Relaxed structures from a DFT study of the reaction Al(CH3)2* → AlCH3* + CH3* (decomposition of an adsorbed fragment; the group's CH3 moves to a surface Si atom that is three or more bonds from its site, and its Al atom bonds to a surface Si atom that is two bonds from its site) at the two atoms of one dimer (Si-Al(CH3)2 and Si-CH3) on otherwise clean Si(001)-2×1

They can include metastable forms and reference structures, such as a clean host or a free molecule. Learned potentials proposed many of the starting structures, and made any amorphous part.

A slab (AlC3H41Si112), relaxed in r2SCAN+rVV10 with the first 64 atoms held:
157
Lattice="15.3748 0 0 0 15.3748 0 0 0 25" pbc="T T F"
H 1.922 0.789 6
H 5.766 0.789 6
H 9.609 0.789 6
H 13.453 0.789 6
H 1.922 3.055 6
H 5.766 3.055 6
H 9.609 3.055 6
H 13.453 3.055 6
H 1.922 4.633 6
H 5.766 4.633 6
H 9.609 4.633 6
H 13.453 4.633 6
H 1.922 6.899 6
H 5.766 6.899 6
H 9.609 6.899 6
H 13.453 6.899 6
H 1.922 8.476 6
H 5.766 8.476 6
H 9.609 8.476 6
H 13.453 8.476 6
H 1.922 10.742 6
H 5.766 10.742 6
H 9.609 10.742 6
H 13.453 10.742 6
H 1.922 12.32 6
H 5.766 12.32 6
H 9.609 12.32 6
H 13.453 12.32 6
H 1.922 14.586 6
H 5.766 14.586 6
H 9.609 14.586 6
H 13.453 14.586 6
Si 1.922 1.922 6.968
Si 5.766 1.922 6.968
Si 9.609 1.922 6.968
Si 13.453 1.922 6.968
Si 1.922 5.766 6.968
Si 5.766 5.766 6.968
Si 9.609 5.766 6.968
Si 13.453 5.766 6.968
Si 1.922 9.609 6.968
Si 5.766 9.609 6.968
Si 9.609 9.609 6.968
Si 13.453 9.609 6.968
Si 1.922 13.453 6.968
Si 5.766 13.453 6.968
Si 9.609 13.453 6.968
Si 13.453 13.453 6.968
Si 0 1.922 8.327
Si 3.844 1.922 8.327
Si 7.687 1.922 8.327
Si 11.531 1.922 8.327
Si 0 5.766 8.327
Si 3.844 5.766 8.327
Si 7.687 5.766 8.327
Si 11.531 5.766 8.327
Si 0 9.609 8.327
Si 3.844 9.609 8.327
Si 7.687 9.609 8.327
Si 11.531 9.609 8.327
Si 0 13.453 8.327
Si 3.844 13.453 8.327
Si 7.687 13.453 8.327
Si 11.531 13.453 8.327
Si 3.86 0 9.687
Si 7.624 0 9.682
Si 11.545 0 9.686
Si 15.309 0 9.682
Si 3.906 3.842 9.68
Si 7.675 3.842 9.686
Si 11.591 3.843 9.686
Si 15.354 3.844 9.688
Si 3.859 7.687 9.684
Si 7.627 7.687 9.677
Si 11.557 7.687 9.678
Si 15.31 7.687 9.683
Si 3.906 11.533 9.68
Si 7.675 11.533 9.686
Si 11.591 11.532 9.685
Si 15.354 11.53 9.688
Si 1.889 0 10.941
Si 9.576 0 10.943
Si 1.952 3.844 10.939
Si 1.891 7.687 10.942
Si 9.587 7.687 10.921
Si 1.953 11.531 10.94
Si 9.638 3.845 10.953
Si 9.638 11.53 10.951
Si 5.739 0 11.144
Si 13.423 0 11.143
Si 5.793 3.837 11.135
Si 13.476 3.848 11.148
Si 5.74 7.687 11.133
Si 13.428 7.687 11.146
Si 5.793 11.538 11.134
Si 13.477 11.527 11.148
Si 9.646 9.598 12.248
Si 1.922 1.923 12.268
Si 9.608 1.918 12.276
Si 1.921 5.765 12.269
Si 9.644 5.777 12.251
Si 1.922 9.61 12.269
Si 1.922 13.452 12.268
Si 9.608 13.456 12.277
Si 5.761 5.761 12.534
Si 5.761 9.613 12.533
Si 5.771 1.921 12.555
Si 13.452 1.921 12.552
Si 13.436 5.768 12.56
Si 13.437 9.607 12.56
Si 5.771 13.453 12.554
Si 13.453 13.453 12.552
Si 7.806 5.824 13.746
Si 7.809 9.549 13.741
Si 0.106 1.813 13.805
Si 7.795 1.805 13.818
Si 3.739 2.03 13.802
Si 11.427 2.022 13.81
Si 3.741 5.654 13.803
Si 11.396 5.733 13.803
Si 0.1 5.87 13.799
Si 0.101 9.502 13.8
Si 11.396 9.644 13.801
Si 3.742 9.722 13.804
Si 3.74 13.346 13.803
Si 11.427 13.353 13.811
Si 0.107 13.559 13.805
Si 7.794 13.568 13.818
Si 2.853 0 14.534
Si 10.534 0 14.549
Si 0.989 3.844 14.537
Si 8.71 3.824 14.53
Si 2.863 7.688 14.537
Si 0.99 11.528 14.537
Si 8.709 11.548 14.528
Si 10.866 7.69 15.029
Si 8.44 7.687 15.057
Si 10.921 3.867 15.219
Si 10.92 11.507 15.219
Si 0.631 -0.001 15.265
Si 8.31 -0.001 15.285
Si 3.215 3.842 15.264
Si 0.638 7.686 15.253
Si 3.216 11.534 15.265
H 12.68 7.691 16.714
C 11.588 7.691 16.768
H 5.625 5.598 16.907
Al 6.97 7.757 17.021
H 5.624 9.904 17.021
H 11.275 6.802 17.32
H 11.275 8.58 17.318
H 7.241 10.252 17.599
C 6.268 6.059 17.667
C 6.433 9.518 17.655
H 7.068 5.338 17.86
H 5.672 6.154 18.577
H 6.051 9.507 18.678

A slab (AlC3H41Si112), relaxed in r2SCAN+rVV10 with the first 64 atoms held:
157
Lattice="15.3748 0 0 0 15.3748 0 0 0 25" pbc="T T F"
H 1.922 0.789 6
H 5.766 0.789 6
H 9.609 0.789 6
H 13.453 0.789 6
H 1.922 3.055 6
H 5.766 3.055 6
H 9.609 3.055 6
H 13.453 3.055 6
H 1.922 4.633 6
H 5.766 4.633 6
H 9.609 4.633 6
H 13.453 4.633 6
H 1.922 6.899 6
H 5.766 6.899 6
H 9.609 6.899 6
H 13.453 6.899 6
H 1.922 8.476 6
H 5.766 8.476 6
H 9.609 8.476 6
H 13.453 8.476 6
H 1.922 10.742 6
H 5.766 10.742 6
H 9.609 10.742 6
H 13.453 10.742 6
H 1.922 12.32 6
H 5.766 12.32 6
H 9.609 12.32 6
H 13.453 12.32 6
H 1.922 14.586 6
H 5.766 14.586 6
H 9.609 14.586 6
H 13.453 14.586 6
Si 1.922 1.922 6.968
Si 5.766 1.922 6.968
Si 9.609 1.922 6.968
Si 13.453 1.922 6.968
Si 1.922 5.766 6.968
Si 5.766 5.766 6.968
Si 9.609 5.766 6.968
Si 13.453 5.766 6.968
Si 1.922 9.609 6.968
Si 5.766 9.609 6.968
Si 9.609 9.609 6.968
Si 13.453 9.609 6.968
Si 1.922 13.453 6.968
Si 5.766 13.453 6.968
Si 9.609 13.453 6.968
Si 13.453 13.453 6.968
Si 0 1.922 8.327
Si 3.844 1.922 8.327
Si 7.687 1.922 8.327
Si 11.531 1.922 8.327
Si 0 5.766 8.327
Si 3.844 5.766 8.327
Si 7.687 5.766 8.327
Si 11.531 5.766 8.327
Si 0 9.609 8.327
Si 3.844 9.609 8.327
Si 7.687 9.609 8.327
Si 11.531 9.609 8.327
Si 0 13.453 8.327
Si 3.844 13.453 8.327
Si 7.687 13.453 8.327
Si 11.531 13.453 8.327
Si 3.908 0 9.682
Si 7.673 0 9.685
Si 11.597 0 9.68
Si 15.358 0 9.687
Si 3.863 3.843 9.685
Si 7.634 3.844 9.687
Si 11.548 3.842 9.687
Si 15.31 3.844 9.684
Si 3.906 7.687 9.678
Si 7.661 7.687 9.676
Si 11.591 7.687 9.677
Si 15.354 7.687 9.685
Si 3.863 11.532 9.685
Si 7.634 11.531 9.687
Si 11.548 11.532 9.687
Si 15.31 11.531 9.684
Si 1.954 0 10.943
Si 9.644 0 10.939
Si 1.891 3.843 10.94
Si 1.951 7.688 10.936
Si 9.631 7.687 10.92
Si 1.891 11.532 10.94
Si 9.589 3.846 10.957
Si 9.589 11.528 10.957
Si 5.793 0 11.14
Si 13.48 0 11.145
Si 5.741 3.841 11.139
Si 13.423 3.846 11.146
Si 5.786 7.688 11.137
Si 13.473 7.688 11.139
Si 5.741 11.533 11.139
Si 13.423 11.529 11.146
Si 1.921 1.923 12.27
Si 9.613 1.915 12.275
Si 1.92 5.767 12.263
Si 9.576 5.782 12.253
Si 1.919 9.608 12.264
Si 9.576 9.593 12.253
Si 1.92 13.451 12.27
Si 9.614 13.459 12.274
Si 5.764 1.919 12.549
Si 5.777 5.761 12.541
Si 5.777 9.614 12.54
Si 5.764 13.456 12.549
Si 13.447 1.923 12.555
Si 13.448 5.774 12.554
Si 13.448 9.601 12.554
Si 13.448 13.452 12.556
Si 3.737 1.816 13.806
Si 11.425 1.801 13.819
Si 0.103 2.029 13.804
Si 7.79 2.014 13.804
Si 0.11 5.665 13.809
Si 7.808 5.742 13.777
Si 11.393 5.833 13.778
Si 3.747 5.867 13.784
Si 3.747 9.51 13.783
Si 11.392 9.543 13.778
Si 7.808 9.633 13.777
Si 0.11 9.711 13.809
Si 0.103 13.343 13.805
Si 7.791 13.36 13.804
Si 3.737 13.56 13.806
Si 11.424 13.574 13.819
Si 0.982 -0.001 14.539
Si 2.857 3.847 14.539
Si 10.5 3.815 14.523
Si 2.855 11.529 14.539
Si 10.498 11.56 14.524
Si 8.691 0 14.551
Si 1.008 7.687 14.558
Si 8.248 7.687 15.049
Si 10.672 7.688 15.087
Si 8.291 3.873 15.187
Si 3.257 7.689 15.245
Si 8.289 11.501 15.188
Si 3.205 0.001 15.26
Si 10.917 0 15.293
Si 0.63 3.844 15.261
Si 0.629 11.529 15.266
H 12.527 7.688 16.75
H 5.734 5.281 16.772
C 11.437 7.688 16.808
H 5.734 10.093 16.776
Al 6.601 7.687 16.916
H 11.121 6.803 17.363
H 11.12 8.574 17.363
C 5.995 5.96 17.589
C 5.995 9.412 17.593
H 6.777 5.452 18.163
H 5.116 6.07 18.23
H 5.117 9.301 18.233
H 6.777 9.919 18.167

A slab (AlC3H41Si112), relaxed in r2SCAN+rVV10 with the first 64 atoms held:
157
Lattice="15.3748 0 0 0 15.3748 0 0 0 25" pbc="T T F"
H 1.922 0.789 6
H 5.766 0.789 6
H 9.609 0.789 6
H 13.453 0.789 6
H 1.922 3.055 6
H 5.766 3.055 6
H 9.609 3.055 6
H 13.453 3.055 6
H 1.922 4.633 6
H 5.766 4.633 6
H 9.609 4.633 6
H 13.453 4.633 6
H 1.922 6.899 6
H 5.766 6.899 6
H 9.609 6.899 6
H 13.453 6.899 6
H 1.922 8.476 6
H 5.766 8.476 6
H 9.609 8.476 6
H 13.453 8.476 6
H 1.922 10.742 6
H 5.766 10.742 6
H 9.609 10.742 6
H 13.453 10.742 6
H 1.922 12.32 6
H 5.766 12.32 6
H 9.609 12.32 6
H 13.453 12.32 6
H 1.922 14.586 6
H 5.766 14.586 6
H 9.609 14.586 6
H 13.453 14.586 6
Si 1.922 1.922 6.968
Si 5.766 1.922 6.968
Si 9.609 1.922 6.968
Si 13.453 1.922 6.968
Si 1.922 5.766 6.968
Si 5.766 5.766 6.968
Si 9.609 5.766 6.968
Si 13.453 5.766 6.968
Si 1.922 9.609 6.968
Si 5.766 9.609 6.968
Si 9.609 9.609 6.968
Si 13.453 9.609 6.968
Si 1.922 13.453 6.968
Si 5.766 13.453 6.968
Si 9.609 13.453 6.968
Si 13.453 13.453 6.968
Si 0 1.922 8.327
Si 3.844 1.922 8.327
Si 7.687 1.922 8.327
Si 11.531 1.922 8.327
Si 0 5.766 8.327
Si 3.844 5.766 8.327
Si 7.687 5.766 8.327
Si 11.531 5.766 8.327
Si 0 9.609 8.327
Si 3.844 9.609 8.327
Si 7.687 9.609 8.327
Si 11.531 9.609 8.327
Si 0 13.453 8.327
Si 3.844 13.453 8.327
Si 7.687 13.453 8.327
Si 11.531 13.453 8.327
Si 3.908 0 9.68
Si 7.674 0 9.684
Si 11.596 0 9.682
Si 15.357 0 9.688
Si 3.862 3.843 9.684
Si 7.635 3.844 9.686
Si 11.549 3.842 9.688
Si 15.309 3.844 9.685
Si 3.906 7.687 9.678
Si 7.661 7.687 9.675
Si 11.591 7.687 9.677
Si 15.354 7.687 9.685
Si 3.862 11.531 9.684
Si 7.635 11.531 9.686
Si 11.549 11.533 9.688
Si 15.309 11.531 9.685
Si 1.954 0 10.941
Si 9.644 0 10.941
Si 1.89 3.843 10.94
Si 1.951 7.687 10.935
Si 9.631 7.687 10.919
Si 1.89 11.532 10.94
Si 9.59 3.846 10.957
Si 9.589 11.528 10.957
Si 5.794 0 11.137
Si 13.479 0 11.148
Si 5.741 3.843 11.135
Si 5.787 7.687 11.135
Si 13.473 7.688 11.14
Si 5.741 11.532 11.135
Si 13.424 3.844 11.15
Si 13.424 11.531 11.15
Si 1.921 1.922 12.269
Si 9.611 1.916 12.276
Si 1.92 5.767 12.263
Si 9.576 5.782 12.252
Si 1.92 9.607 12.263
Si 9.576 9.593 12.253
Si 1.921 13.453 12.268
Si 9.611 13.459 12.275
Si 5.765 1.921 12.542
Si 5.779 5.761 12.538
Si 5.778 9.613 12.537
Si 5.764 13.454 12.542
Si 13.447 1.92 12.563
Si 13.448 5.774 12.558
Si 13.447 9.601 12.557
Si 13.447 13.455 12.563
Si 3.742 1.817 13.8
Si 11.419 1.8 13.824
Si 0.108 2.024 13.808
Si 7.785 2.02 13.802
Si 0.112 5.665 13.81
Si 7.808 5.741 13.776
Si 11.391 5.833 13.78
Si 3.749 5.867 13.781
Si 3.749 9.509 13.78
Si 11.391 9.543 13.781
Si 7.807 9.632 13.776
Si 0.111 9.708 13.81
Si 0.108 13.349 13.807
Si 7.785 13.355 13.801
Si 3.742 13.56 13.799
Si 11.418 13.576 13.824
Si 1.006 -0.001 14.541
Si 2.862 3.847 14.537
Si 10.493 3.816 14.523
Si 2.863 11.53 14.536
Si 10.492 11.56 14.524
Si 8.666 0 14.551
Si 1.013 7.687 14.561
Si 8.243 7.687 15.049
Si 10.668 7.688 15.089
Si 8.284 3.875 15.192
Si 3.264 7.688 15.242
Si 8.284 11.499 15.19
Si 3.231 0.001 15.262
Si 10.889 0.001 15.291
Si 0.637 3.844 15.26
Si 0.638 11.53 15.259
H 5.754 5.261 16.766
C 11.429 7.688 16.812
H 12.52 7.688 16.757
H 5.751 10.11 16.774
Al 6.581 7.686 16.904
H 11.111 6.803 17.366
H 11.111 8.574 17.365
C 5.971 5.961 17.579
C 5.974 9.41 17.585
H 6.736 5.477 18.195
H 5.066 6.07 18.182
H 5.073 9.299 18.194
H 6.743 9.894 18.196

A slab (AlC3H43Si112), relaxed in r2SCAN+rVV10 with the first 64 atoms held:
159
Lattice="15.3748 0 0 0 15.3748 0 0 0 25" pbc="T T F"
H 1.922 0.789 6
H 5.766 0.789 6
H 9.609 0.789 6
H 13.453 0.789 6
H 1.922 3.055 6
H 5.766 3.055 6
H 9.609 3.055 6
H 13.453 3.055 6
H 1.922 4.633 6
H 5.766 4.633 6
H 9.609 4.633 6
H 13.453 4.633 6
H 1.922 6.899 6
H 5.766 6.899 6
H 9.609 6.899 6
H 13.453 6.899 6
H 1.922 8.476 6
H 5.766 8.476 6
H 9.609 8.476 6
H 13.453 8.476 6
H 1.922 10.742 6
H 5.766 10.742 6
H 9.609 10.742 6
H 13.453 10.742 6
H 1.922 12.32 6
H 5.766 12.32 6
H 9.609 12.32 6
H 13.453 12.32 6
H 1.922 14.586 6
H 5.766 14.586 6
H 9.609 14.586 6
H 13.453 14.586 6
Si 1.922 1.922 6.968
Si 5.766 1.922 6.968
Si 9.609 1.922 6.968
Si 13.453 1.922 6.968
Si 1.922 5.766 6.968
Si 5.766 5.766 6.968
Si 9.609 5.766 6.968
Si 13.453 5.766 6.968
Si 1.922 9.609 6.968
Si 5.766 9.609 6.968
Si 9.609 9.609 6.968
Si 13.453 9.609 6.968
Si 1.922 13.453 6.968
Si 5.766 13.453 6.968
Si 9.609 13.453 6.968
Si 13.453 13.453 6.968
Si 0 1.922 8.327
Si 3.844 1.922 8.327
Si 7.687 1.922 8.327
Si 11.531 1.922 8.327
Si 0 5.766 8.327
Si 3.844 5.766 8.327
Si 7.687 5.766 8.327
Si 11.531 5.766 8.327
Si 0 9.609 8.327
Si 3.844 9.609 8.327
Si 7.687 9.609 8.327
Si 11.531 9.609 8.327
Si 0 13.453 8.327
Si 3.844 13.453 8.327
Si 7.687 13.453 8.327
Si 11.531 13.453 8.327
Si 3.899 0.002 9.69
Si 7.662 0.002 9.695
Si 11.567 0.002 9.694
Si 3.875 3.84 9.68
Si 7.64 3.842 9.678
Si 11.571 3.834 9.671
Si 15.346 3.843 9.687
Si 3.891 7.691 9.675
Si 7.656 7.688 9.678
Si 11.587 7.696 9.668
Si 15.344 7.691 9.67
Si 3.867 11.531 9.696
Si 7.638 11.53 9.689
Si 11.539 11.527 9.7
Si 15.317 11.532 9.686
Si 15.345 15.371 9.685
Si 9.609 3.821 10.918
Si 1.927 7.692 10.923
Si 9.631 7.703 10.914
Si 1.936 15.372 10.944
Si 9.614 0.011 10.979
Si 1.927 3.858 10.962
Si 1.895 11.532 10.955
Si 9.575 11.507 10.984
Si 5.754 3.835 11.13
Si 13.453 3.833 11.121
Si 5.771 7.695 11.13
Si 13.468 7.699 11.12
Si 5.757 11.53 11.15
Si 13.428 11.532 11.145
Si 13.462 15.366 11.139
Si 5.786 0.009 11.16
Si 9.681 5.764 12.165
Si 1.98 1.921 12.266
Si 9.608 1.943 12.305
Si 1.969 5.793 12.271
Si 1.879 9.6 12.251
Si 9.55 9.571 12.31
Si 9.599 13.447 12.29
Si 1.919 13.456 12.29
Si 13.415 1.915 12.537
Si 5.754 5.764 12.508
Si 13.463 5.765 12.497
Si 13.457 9.609 12.546
Si 5.747 1.935 12.577
Si 5.792 9.606 12.557
Si 5.768 13.453 12.563
Si 13.444 13.452 12.565
Si 7.861 5.763 13.579
Si 0.106 5.811 13.749
Si 11.435 5.775 13.717
Si 3.731 9.57 13.728
Si 0.086 1.901 13.757
Si 3.717 1.914 13.835
Si 11.394 1.871 13.818
Si 7.773 2.016 13.846
Si 3.744 5.752 13.812
Si 11.413 9.543 13.775
Si 0.116 9.659 13.795
Si 0.096 13.34 13.833
Si 7.79 13.347 13.83
Si 3.744 13.57 13.825
Si 11.416 13.555 13.826
Si 7.791 9.603 13.889
Si 1.101 3.851 14.523
Si 2.814 11.558 14.527
Si 10.497 11.539 14.552
Si 1.075 15.324 14.554
Si 8.698 15.37 14.575
Si 10.849 3.869 14.951
Si 8.45 3.964 15.034
Si 8.374 7.573 15.033
Si 10.784 7.629 15.015
Si 0.724 7.713 14.981
Si 3.128 7.698 15.025
Si 3.282 0.036 15.25
Si 10.919 0.019 15.242
Si 3.298 3.843 15.173
Si 0.602 11.497 15.237
Si 8.29 11.504 15.251
H 11.402 3.918 16.339
H 0.188 7.673 16.377
Al 7.54 5.738 16.487
C 11.536 7.626 16.744
H 12.624 7.703 16.685
C 3.764 7.855 16.791
H 4.849 7.972 16.801
H 11.286 6.702 17.27
H 11.162 8.469 17.327
H 3.319 8.733 17.264
H 5.24 5.187 17.416
H 3.504 6.974 17.38
C 6.175 5.543 17.86
H 5.966 6.458 18.416
H 6.501 4.773 18.565

A slab (AlC3H41Si112), relaxed in r2SCAN+rVV10 with the first 64 atoms held:
157
Lattice="15.3748 0 0 0 15.3748 0 0 0 25" pbc="T T F"
H 1.922 0.789 6
H 5.766 0.789 6
H 9.609 0.789 6
H 13.453 0.789 6
H 1.922 3.055 6
H 5.766 3.055 6
H 9.609 3.055 6
H 13.453 3.055 6
H 1.922 4.633 6
H 5.766 4.633 6
H 9.609 4.633 6
H 13.453 4.633 6
H 1.922 6.899 6
H 5.766 6.899 6
H 9.609 6.899 6
H 13.453 6.899 6
H 1.922 8.476 6
H 5.766 8.476 6
H 9.609 8.476 6
H 13.453 8.476 6
H 1.922 10.742 6
H 5.766 10.742 6
H 9.609 10.742 6
H 13.453 10.742 6
H 1.922 12.32 6
H 5.766 12.32 6
H 9.609 12.32 6
H 13.453 12.32 6
H 1.922 14.586 6
H 5.766 14.586 6
H 9.609 14.586 6
H 13.453 14.586 6
Si 1.922 1.922 6.968
Si 5.766 1.922 6.968
Si 9.609 1.922 6.968
Si 13.453 1.922 6.968
Si 1.922 5.766 6.968
Si 5.766 5.766 6.968
Si 9.609 5.766 6.968
Si 13.453 5.766 6.968
Si 1.922 9.609 6.968
Si 5.766 9.609 6.968
Si 9.609 9.609 6.968
Si 13.453 9.609 6.968
Si 1.922 13.453 6.968
Si 5.766 13.453 6.968
Si 9.609 13.453 6.968
Si 13.453 13.453 6.968
Si 0 1.922 8.327
Si 3.844 1.922 8.327
Si 7.687 1.922 8.327
Si 11.531 1.922 8.327
Si 0 5.766 8.327
Si 3.844 5.766 8.327
Si 7.687 5.766 8.327
Si 11.531 5.766 8.327
Si 0 9.609 8.327
Si 3.844 9.609 8.327
Si 7.687 9.609 8.327
Si 11.531 9.609 8.327
Si 0 13.453 8.327
Si 3.844 13.453 8.327
Si 7.687 13.453 8.327
Si 11.531 13.453 8.327
Si 3.901 0.001 9.687
Si 7.663 0.002 9.695
Si 11.565 0.003 9.695
Si 3.879 3.84 9.679
Si 7.646 3.842 9.681
Si 11.57 3.833 9.671
Si 15.348 3.843 9.687
Si 3.884 7.691 9.678
Si 7.651 7.689 9.675
Si 11.584 7.696 9.668
Si 15.344 7.691 9.671
Si 3.867 11.53 9.696
Si 7.638 11.53 9.687
Si 11.537 11.527 9.699
Si 15.319 11.531 9.686
Si 15.347 15.371 9.684
Si 9.614 3.822 10.927
Si 1.922 7.687 10.934
Si 9.626 7.705 10.912
Si 1.938 15.37 10.94
Si 9.614 0.013 10.983
Si 1.931 3.854 10.96
Si 1.896 11.53 10.958
Si 9.574 11.507 10.984
Si 5.757 3.834 11.13
Si 13.454 3.831 11.12
Si 5.767 7.696 11.128
Si 13.467 7.701 11.117
Si 5.758 11.532 11.148
Si 13.428 11.535 11.141
Si 13.463 15.365 11.136
Si 5.786 0.009 11.159
Si 9.681 5.769 12.168
Si 1.983 1.917 12.262
Si 9.609 1.945 12.318
Si 1.973 5.785 12.281
Si 1.882 9.596 12.262
Si 9.547 9.571 12.308
Si 9.597 13.447 12.289
Si 1.921 13.456 12.286
Si 13.422 1.914 12.534
Si 5.754 5.766 12.505
Si 13.461 5.765 12.491
Si 13.45 9.611 12.541
Si 5.746 1.933 12.577
Si 5.794 9.608 12.555
Si 5.768 13.454 12.561
Si 13.445 13.453 12.562
Si 7.857 5.769 13.579
Si 11.441 5.785 13.716
Si 3.738 9.573 13.732
Si 0.092 1.906 13.752
Si 3.716 1.914 13.834
Si 11.41 1.857 13.822
Si 3.753 5.746 13.816
Si 0.093 5.807 13.755
Si 11.41 9.543 13.773
Si 0.1 9.677 13.798
Si 0.099 13.348 13.825
Si 7.789 13.345 13.829
Si 3.744 13.574 13.824
Si 11.416 13.55 13.821
Si 7.768 2.013 13.851
Si 7.791 9.603 13.888
Si 1.103 3.856 14.525
Si 10.496 11.538 14.55
Si 2.818 11.562 14.525
Si 1.08 15.331 14.548
Si 8.694 15.366 14.573
Si 10.83 3.866 14.886
Si 0.75 7.718 14.909
Si 8.452 3.964 15.031
Si 8.375 7.576 15.034
Si 10.786 7.633 15.019
Si 3.141 7.695 15.023
Si 10.914 0.008 15.238
Si 3.302 3.839 15.179
Si 0.606 11.512 15.234
Si 8.29 11.503 15.25
Si 3.285 0.038 15.255
Al 7.544 5.739 16.485
C 11.538 7.633 16.747
H 12.626 7.717 16.689
C 3.765 7.851 16.791
H 4.851 7.97 16.805
H 11.293 6.705 17.269
H 11.158 8.472 17.333
H 3.317 8.728 17.262
H 5.245 5.18 17.411
H 3.505 6.969 17.378
C 6.178 5.539 17.856
H 5.967 6.454 18.411
H 6.507 4.77 18.561

A slab (AlC3H41Si112), relaxed in r2SCAN+rVV10 with the first 64 atoms held:
157
Lattice="15.3748 0 0 0 15.3748 0 0 0 25" pbc="T T F"
H 1.922 0.789 6
H 5.766 0.789 6
H 9.609 0.789 6
H 13.453 0.789 6
H 1.922 3.055 6
H 5.766 3.055 6
H 9.609 3.055 6
H 13.453 3.055 6
H 1.922 4.633 6
H 5.766 4.633 6
H 9.609 4.633 6
H 13.453 4.633 6
H 1.922 6.899 6
H 5.766 6.899 6
H 9.609 6.899 6
H 13.453 6.899 6
H 1.922 8.476 6
H 5.766 8.476 6
H 9.609 8.476 6
H 13.453 8.476 6
H 1.922 10.742 6
H 5.766 10.742 6
H 9.609 10.742 6
H 13.453 10.742 6
H 1.922 12.32 6
H 5.766 12.32 6
H 9.609 12.32 6
H 13.453 12.32 6
H 1.922 14.586 6
H 5.766 14.586 6
H 9.609 14.586 6
H 13.453 14.586 6
Si 1.922 1.922 6.968
Si 5.766 1.922 6.968
Si 9.609 1.922 6.968
Si 13.453 1.922 6.968
Si 1.922 5.766 6.968
Si 5.766 5.766 6.968
Si 9.609 5.766 6.968
Si 13.453 5.766 6.968
Si 1.922 9.609 6.968
Si 5.766 9.609 6.968
Si 9.609 9.609 6.968
Si 13.453 9.609 6.968
Si 1.922 13.453 6.968
Si 5.766 13.453 6.968
Si 9.609 13.453 6.968
Si 13.453 13.453 6.968
Si 0 1.922 8.327
Si 3.844 1.922 8.327
Si 7.687 1.922 8.327
Si 11.531 1.922 8.327
Si 0 5.766 8.327
Si 3.844 5.766 8.327
Si 7.687 5.766 8.327
Si 11.531 5.766 8.327
Si 0 9.609 8.327
Si 3.844 9.609 8.327
Si 7.687 9.609 8.327
Si 11.531 9.609 8.327
Si 0 13.453 8.327
Si 3.844 13.453 8.327
Si 7.687 13.453 8.327
Si 11.531 13.453 8.327
Si 3.898 0.002 9.683
Si 7.652 0.002 9.684
Si 11.557 0.003 9.702
Si 15.342 -0.001 9.691
Si 3.874 3.839 9.685
Si 7.646 3.843 9.686
Si 11.575 3.838 9.666
Si 15.331 3.843 9.671
Si 3.889 7.691 9.67
Si 7.656 7.686 9.673
Si 11.585 7.696 9.68
Si 15.345 7.69 9.688
Si 3.877 11.53 9.697
Si 7.65 11.531 9.699
Si 11.552 11.525 9.69
Si 15.318 11.531 9.677
Si 1.942 0.001 10.942
Si 1.905 3.844 10.937
Si 9.624 3.833 10.923
Si 1.943 7.691 10.938
Si 9.618 7.702 10.922
Si 1.896 11.535 10.938
Si 9.59 0.017 10.977
Si 9.604 11.513 10.982
Si 5.778 0.009 11.146
Si 5.753 3.827 11.141
Si 13.451 3.843 11.115
Si 5.769 7.694 11.112
Si 13.467 7.696 11.147
Si 13.437 11.525 11.134
Si 13.454 15.368 11.149
Si 5.765 11.53 11.164
Si 9.694 5.767 12.187
Si 1.92 1.925 12.268
Si 9.554 1.952 12.298
Si 1.935 5.767 12.261
Si 1.908 9.613 12.264
Si 9.599 9.579 12.306
Si 1.918 13.454 12.27
Si 9.599 13.454 12.288
Si 13.458 1.931 12.53
Si 5.761 5.772 12.498
Si 13.471 5.756 12.525
Si 5.779 1.921 12.582
Si 5.758 9.588 12.556
Si 13.425 9.618 12.562
Si 13.444 13.44 12.554
Si 5.765 13.465 12.56
Si 7.86 5.758 13.589
Si 3.735 1.816 13.803
Si 0.102 2.037 13.799
Si 11.421 1.983 13.759
Si 0.114 5.654 13.786
Si 11.441 5.765 13.751
Si 3.753 5.878 13.796
Si 3.725 9.505 13.792
Si 11.385 9.633 13.813
Si 0.088 9.726 13.799
Si 0.099 13.341 13.803
Si 11.421 13.34 13.819
Si 3.734 13.571 13.807
Si 7.788 13.554 13.823
Si 7.797 1.915 13.875
Si 7.764 9.492 13.853
Si 0.974 0.001 14.533
Si 2.861 3.85 14.534
Si 0.972 7.693 14.518
Si 2.857 11.538 14.536
Si 10.514 15.36 14.541
Si 8.678 11.524 14.567
Si 8.4 3.922 15.025
Si 10.799 3.883 15.014
Si 10.856 7.664 15.011
Si 8.445 7.557 15.063
Si 8.308 0.02 15.235
Si 3.193 7.694 15.241
Si 10.897 11.498 15.215
Si 3.195 0.007 15.263
Si 0.633 3.851 15.26
Si 0.633 11.532 15.262
Al 7.389 5.731 16.35
C 11.536 3.799 16.748
H 12.627 3.84 16.704
H 12.665 7.585 16.714
C 11.578 7.692 16.754
H 5.088 4.839 16.98
H 11.245 2.865 17.233
H 11.347 8.644 17.236
H 5.15 6.579 17.32
H 11.184 4.626 17.367
C 5.722 5.65 17.352
H 11.176 6.888 17.372
H 5.946 5.425 18.4
